Relaxed structures from a DFT study of HNMe2 adsorbed on α-cristobalite SiO2(101) with 4.9 single silanols per nm²

They can include metastable forms and reference structures, such as a clean host or a free molecule. Learned potentials proposed many of the starting structures, and made any amorphous part.

A slab (C2H23NO64Si32), relaxed in r2SCAN+rVV10 with the first 40 atoms held:
122
Lattice="12.8567 0 0 -2.0524 12.6918 0 0 0 29" pbc="T T F"
H 7.08 2.814 5
H 3.353 5.987 5
H -0.375 9.16 5
H 8.755 12.333 5
H 1.73 0.184 5.474
H 10.859 3.357 5.474
H 7.132 6.53 5.474
H 3.405 9.703 5.474
O 5.86 1.102 6.332
O 2.133 4.275 6.332
O 11.262 7.448 6.332
O 7.535 10.621 6.332
Si 6.589 2.542 6.355
Si 2.862 5.715 6.355
Si -0.866 8.888 6.355
Si 8.264 12.061 6.355
Si 2.254 0.294 6.843
O 9.267 0.518 6.773
Si 11.383 3.467 6.843
O 5.539 3.691 6.773
Si 7.656 6.64 6.843
O 1.812 6.864 6.773
Si 3.929 9.813 6.843
O 10.941 10.037 6.773
O 0 2.816 6.898
O 9.129 5.989 6.898
O 5.402 9.162 6.898
O 1.675 12.335 6.898
Si 5.232 0.017 7.345
O 2.383 1.84 7.29
Si 1.505 3.19 7.345
O 11.512 5.013 7.29
Si 10.634 6.363 7.345
O 7.785 8.186 7.29
Si 6.907 9.536 7.345
O 4.058 11.358 7.29
O 7.806 2.577 7.414
O 4.078 5.75 7.414
O 0.351 8.923 7.414
O 9.48 12.096 7.414
Si 10.775 11.237 7.848
Si 9.11 1.72 7.854
O 10.407 2.679 7.863
Si 5.378 4.892 7.856
O 6.68 5.848 7.862
Si 1.65 8.064 7.85
O 2.951 9.022 7.865
O -0.773 12.186 7.866
O 5.223 0.62 8.846
O 1.526 3.853 8.809
O 10.666 7.01 8.821
O 6.934 10.183 8.821
O 1.456 7.482 9.346
O 10.533 10.655 9.334
O 8.958 1.152 9.36
O 5.199 4.333 9.362
O 0.131 2.154 10.236
O 9.186 5.356 10.221
O 5.449 8.541 10.227
Si 4.596 0.454 10.326
Si 0.871 3.596 10.254
Si 9.984 6.764 10.255
Si 6.258 9.945 10.259
O 1.728 11.744 10.398
O -0.186 4.779 10.579
O 8.968 7.973 10.583
O 5.257 11.165 10.596
O 3.621 1.693 10.65
Si 9.439 1.385 10.893
Si 5.664 4.561 10.9
Si 1.922 7.686 10.882
Si 11.04 10.845 10.857
O -0.354 10.181 11.022
O 3.401 7.094 11.129
O 10.912 0.797 11.175
O 7.135 3.944 11.161
O -1.656 12.402 11.241
O 9.525 2.955 11.259
O 5.797 6.135 11.254
O 2.023 9.251 11.27
O 5.798 0.456 11.414
Si 12.478 1.121 11.387
O 2.032 3.675 11.365
Si 8.683 4.324 11.372
O 11.136 6.77 11.392
Si 4.941 7.497 11.364
O 7.414 9.944 11.391
Si 1.159 10.61 11.391
Si -0.4 5.896 11.732
Si 8.733 9.079 11.743
O 8.382 0.606 11.835
Si 3.333 2.81 11.81
O 0.873 6.893 11.826
O 10.003 10.078 11.838
Si 5.074 12.284 11.754
O 4.617 3.812 11.869
O -0.082 1.786 12.843
O 8.923 5.023 12.83
O 5.139 8.2 12.825
O 1.285 11.218 12.899
H 0.853 1.799 13.117
O 2.956 2.151 13.215
H 9.833 4.978 13.157
O -0.746 5.173 13.151
H 6.045 8.198 13.166
O 8.397 8.334 13.152
H 4.841 10.61 13.215
O 4.876 11.573 13.202
H -0.339 4.316 13.321
H 8.702 7.425 13.252
H 6.264 2.049 13.585
H 0.982 10.653 13.613
H 3.697 1.585 13.736
H 5.018 0.052 13.878
N 4.78 0.852 14.457
C 5.953 1.72 14.577
H 6.792 1.214 15.065
H 5.683 2.603 15.158
H 1.388 12.415 15.6
C 4.303 0.371 15.751
H 3.022 12.512 16.301
H 3.987 1.222 16.357

A slab (C2H23NO64Si32), relaxed in r2SCAN+rVV10 with the first 40 atoms held:
122
Lattice="12.8567 0 0 -2.0524 12.6918 0 0 0 29" pbc="T T F"
H 7.08 2.814 5
H 3.353 5.987 5
H -0.375 9.16 5
H 8.755 12.333 5
H 1.73 0.184 5.474
H 10.859 3.357 5.474
H 7.132 6.53 5.474
H 3.405 9.703 5.474
O 5.86 1.102 6.332
O 2.133 4.275 6.332
O 11.262 7.448 6.332
O 7.535 10.621 6.332
Si 6.589 2.542 6.355
Si 2.862 5.715 6.355
Si -0.866 8.888 6.355
Si 8.264 12.061 6.355
Si 2.254 0.294 6.843
O 9.267 0.518 6.773
Si 11.383 3.467 6.843
O 5.539 3.691 6.773
Si 7.656 6.64 6.843
O 1.812 6.864 6.773
Si 3.929 9.813 6.843
O 10.941 10.037 6.773
O 0 2.816 6.898
O 9.129 5.989 6.898
O 5.402 9.162 6.898
O 1.675 12.335 6.898
Si 5.232 0.017 7.345
O 2.383 1.84 7.29
Si 1.505 3.19 7.345
O 11.512 5.013 7.29
Si 10.634 6.363 7.345
O 7.785 8.186 7.29
Si 6.907 9.536 7.345
O 4.058 11.358 7.29
O 7.806 2.577 7.414
O 4.078 5.75 7.414
O 0.351 8.923 7.414
O 9.48 12.096 7.414
Si 1.651 8.063 7.85
Si 9.108 1.719 7.853
O 10.406 2.678 7.863
Si 5.379 4.893 7.851
O 6.679 5.85 7.862
O 2.951 9.022 7.863
Si 10.78 11.237 7.852
O -0.775 12.192 7.864
O 5.223 0.651 8.831
O 1.519 3.842 8.817
O 10.65 7.009 8.823
O 6.922 10.188 8.821
O 1.468 7.462 9.338
O 10.582 10.654 9.346
O 8.939 1.145 9.356
O 5.205 4.321 9.35
O 0.042 2.211 10.248
O 5.418 8.574 10.238
Si 4.546 0.483 10.287
Si 0.837 3.623 10.257
O 9.156 5.39 10.252
Si 9.965 6.794 10.261
Si 6.234 9.971 10.257
O 1.692 11.768 10.326
O 3.575 1.728 10.602
O -0.181 4.844 10.564
O 8.96 8.018 10.578
O 5.236 11.199 10.585
Si 9.401 1.389 10.892
Si 5.653 4.575 10.886
Si 1.925 7.715 10.871
Si 11.05 10.888 10.88
O -0.348 10.26 11.144
O 10.864 0.791 11.194
O 9.497 2.962 11.237
O 7.115 3.954 11.185
O 5.793 6.152 11.211
O 3.393 7.112 11.163
O 2.045 9.293 11.173
O -1.678 12.459 11.217
O 5.737 0.499 11.392
Si 12.425 1.153 11.389
O 1.98 3.66 11.393
Si 8.666 4.335 11.387
O 11.116 6.807 11.398
Si 4.938 7.51 11.371
O 7.386 9.981 11.394
Si 1.196 10.649 11.395
Si -0.406 5.95 11.727
Si 8.718 9.127 11.735
Si 5.004 12.323 11.723
O 8.329 0.621 11.837
Si 3.316 2.824 11.787
O 4.581 3.846 11.841
O 0.857 6.956 11.823
O 9.979 10.132 11.834
O 5.188 8.176 12.84
O -0.145 1.801 12.855
O 8.919 4.992 12.859
O 1.406 11.189 12.912
O -0.748 5.213 13.141
O 8.366 8.391 13.147
H 0.775 1.764 13.159
O 3.015 2.142 13.203
H 9.837 4.966 13.166
H 6.104 8.145 13.152
H 2.325 11.247 13.199
O 4.656 11.611 13.156
H -0.308 4.375 13.324
H 8.777 7.538 13.32
H 5.054 10.751 13.334
H 6.445 2.338 13.422
H 3.814 1.738 13.733
H 5.428 0.405 14.277
C 6.098 2.311 14.455
N 5.052 1.294 14.594
H 5.678 3.289 14.693
H 6.953 2.124 15.115
H 3.847 0.357 16.028
C 4.586 1.156 15.973
H 4.107 2.087 16.279
H 5.402 0.94 16.673

A slab (C2H23NO64Si32), relaxed in r2SCAN+rVV10 with the first 40 atoms held:
122
Lattice="12.8567 0 0 -2.0524 12.6918 0 0 0 29" pbc="T T F"
H 7.08 2.814 5
H 3.353 5.987 5
H -0.375 9.16 5
H 8.755 12.333 5
H 1.73 0.184 5.474
H 10.859 3.357 5.474
H 7.132 6.53 5.474
H 3.405 9.703 5.474
O 5.86 1.102 6.332
O 2.133 4.275 6.332
O 11.262 7.448 6.332
O 7.535 10.621 6.332
Si 6.589 2.542 6.355
Si 2.862 5.715 6.355
Si -0.866 8.888 6.355
Si 8.264 12.061 6.355
Si 2.254 0.294 6.843
O 9.267 0.518 6.773
Si 11.383 3.467 6.843
O 5.539 3.691 6.773
Si 7.656 6.64 6.843
O 1.812 6.864 6.773
Si 3.929 9.813 6.843
O 10.941 10.037 6.773
O 0 2.816 6.898
O 9.129 5.989 6.898
O 5.402 9.162 6.898
O 1.675 12.335 6.898
Si 5.232 0.017 7.345
O 2.383 1.84 7.29
Si 1.505 3.19 7.345
O 11.512 5.013 7.29
Si 10.634 6.363 7.345
O 7.785 8.186 7.29
Si 6.907 9.536 7.345
O 4.058 11.358 7.29
O 7.806 2.577 7.414
O 4.078 5.75 7.414
O 0.351 8.923 7.414
O 9.48 12.096 7.414
Si 5.381 4.896 7.844
Si 9.101 1.718 7.851
O 10.407 2.67 7.865
O 6.68 5.853 7.862
Si 1.649 8.063 7.855
O 2.952 9.02 7.864
Si 10.778 11.24 7.856
O -0.771 12.189 7.864
O 5.232 0.635 8.838
O 1.556 3.804 8.835
O 10.666 7.004 8.825
O 6.936 10.185 8.82
O 8.851 1.148 9.339
O 5.216 4.323 9.343
O 1.459 7.483 9.353
O 10.576 10.69 9.363
O 0.063 2.141 10.22
O 9.228 5.324 10.232
O 5.431 8.546 10.206
Si 4.582 0.425 10.298
Si 0.866 3.541 10.268
Si 10.008 6.743 10.269
Si 6.248 9.942 10.251
O 1.737 11.705 10.328
O 3.595 1.657 10.633
O -0.142 4.769 10.565
O 8.986 7.946 10.611
O 5.245 11.158 10.59
Si 9.38 1.332 10.859
Si 5.7 4.576 10.865
Si 1.921 7.684 10.894
Si 11.034 10.894 10.903
O 10.842 0.685 10.998
O 3.404 7.094 11.14
O -0.356 10.266 11.143
O 7.155 3.948 11.15
O 5.818 6.147 11.217
O 9.518 2.894 11.252
O 2.014 9.251 11.271
O -1.71 12.443 11.338
O 5.76 0.452 11.41
Si 12.351 1.141 11.38
O 2.001 3.551 11.427
Si 8.714 4.286 11.373
O 11.166 6.744 11.399
Si 4.947 7.499 11.351
O 7.399 9.921 11.388
Si 1.187 10.63 11.418
Si -0.374 5.859 11.739
Si 8.729 9.073 11.745
O 8.347 0.564 11.845
Si 3.387 2.798 11.766
O 4.625 3.836 11.814
O 0.887 6.871 11.841
O 9.984 10.087 11.842
Si 5.021 12.265 11.752
O 12.478 1.878 12.798
O 8.96 4.965 12.836
O 5.183 8.188 12.813
O 1.349 11.239 12.919
O -0.705 5.073 13.128
H 6.093 8.152 13.14
H -0.46 4.135 13.158
H 9.873 4.925 13.157
O 8.384 8.35 13.167
H 2.257 11.356 13.227
O 4.684 11.526 13.164
O 3.26 2.143 13.253
H 8.743 7.467 13.307
H 4.988 10.617 13.269
H 0.181 1.341 13.536
H 4.088 2.091 13.736
H 1.902 0.463 14.04
H -1.679 11.366 13.958
N 1.015 0.589 14.52
C -1.609 11.978 14.856
H 10.242 12.121 15.256
H 1.669 2.378 15.378
H -1.008 11.443 15.6
C 1.213 1.44 15.691
H 0.243 1.656 16.142
H 1.846 0.966 16.45

A slab (C2H23NO64Si32), relaxed in r2SCAN+rVV10 with the first 40 atoms held:
122
Lattice="12.8567 0 0 -2.0524 12.6918 0 0 0 29" pbc="T T F"
H 7.08 2.814 5
H 3.353 5.987 5
H -0.375 9.16 5
H 8.755 12.333 5
H 1.73 0.184 5.474
H 10.859 3.357 5.474
H 7.132 6.53 5.474
H 3.405 9.703 5.474
O 5.86 1.102 6.332
O 2.133 4.275 6.332
O 11.262 7.448 6.332
O 7.535 10.621 6.332
Si 6.589 2.542 6.355
Si 2.862 5.715 6.355
Si -0.866 8.888 6.355
Si 8.264 12.061 6.355
Si 2.254 0.294 6.843
O 9.267 0.518 6.773
Si 11.383 3.467 6.843
O 5.539 3.691 6.773
Si 7.656 6.64 6.843
O 1.812 6.864 6.773
Si 3.929 9.813 6.843
O 10.941 10.037 6.773
O 0 2.816 6.898
O 9.129 5.989 6.898
O 5.402 9.162 6.898
O 1.675 12.335 6.898
Si 5.232 0.017 7.345
O 2.383 1.84 7.29
Si 1.505 3.19 7.345
O 11.512 5.013 7.29
Si 10.634 6.363 7.345
O 7.785 8.186 7.29
Si 6.907 9.536 7.345
O 4.058 11.358 7.29
O 7.806 2.577 7.414
O 4.078 5.75 7.414
O 0.351 8.923 7.414
O 9.48 12.096 7.414
Si 9.098 1.718 7.849
O 10.406 2.668 7.866
Si 5.379 4.893 7.85
O 6.68 5.85 7.863
Si 1.649 8.064 7.857
O 2.953 9.018 7.865
Si 10.78 11.243 7.862
O -0.769 12.188 7.862
O 5.264 0.649 8.825
O 1.564 3.805 8.833
O 10.657 6.992 8.83
O 6.933 10.172 8.826
O 8.827 1.144 9.332
O 5.195 4.324 9.35
O 1.449 7.502 9.362
O 10.589 10.734 9.388
O 0.064 2.124 10.186
O 9.188 5.322 10.235
O 5.451 8.505 10.219
O 1.756 11.66 10.234
Si 4.585 0.393 10.257
Si 0.866 3.527 10.259
Si 9.992 6.729 10.271
Si 6.247 9.915 10.256
O 3.564 1.597 10.583
O -0.145 4.754 10.551
O 8.989 7.949 10.615
O 5.228 11.121 10.591
Si 9.348 1.326 10.853
Si 5.65 4.537 10.889
Si 1.895 7.685 10.91
Si 11.021 10.941 10.941
O 10.816 0.69 10.978
O 7.118 3.929 11.159
O 3.381 7.11 11.155
O -0.357 10.345 11.195
O 9.478 2.887 11.251
O 5.758 6.103 11.274
O 1.974 9.248 11.32
O 5.735 0.414 11.395
Si 12.309 1.183 11.375
O 1.997 3.52 11.423
Si 8.674 4.279 11.375
O 11.148 6.711 11.402
Si 4.93 7.483 11.372
O 7.398 9.916 11.394
Si 1.204 10.662 11.393
O -1.752 12.484 11.415
Si 3.356 2.707 11.748
Si -0.388 5.829 11.736
Si 5.001 12.237 11.744
O 8.324 0.539 11.836
O 4.582 3.757 11.816
O 0.863 6.856 11.843
Si 8.732 9.073 11.752
O 9.979 10.096 11.853
O 12.353 2.029 12.735
O 8.927 4.96 12.837
O 5.168 8.193 12.824
O 1.472 11.387 12.838
H -0.569 4.046 13.046
H 3.389 0.988 13.145
O -0.696 5.011 13.111
O 3.215 1.938 13.18
H 9.839 4.914 13.156
H 6.075 8.148 13.158
O 8.391 8.345 13.171
H 2.389 11.345 13.151
O 4.649 11.494 13.153
H 8.736 7.455 13.301
H 4.971 10.591 13.263
H 0.048 1.716 13.618
H -0.661 12.205 14.139
H 1.698 1.774 14.648
N 0.769 1.396 14.819
H 10.645 12.221 14.99
C -1.203 12.635 14.98
H 0.137 3.146 15.779
H -0.699 12.351 15.911
H 11.96 1.733 16.034
C 0.137 2.07 15.952
H 0.648 1.859 16.898
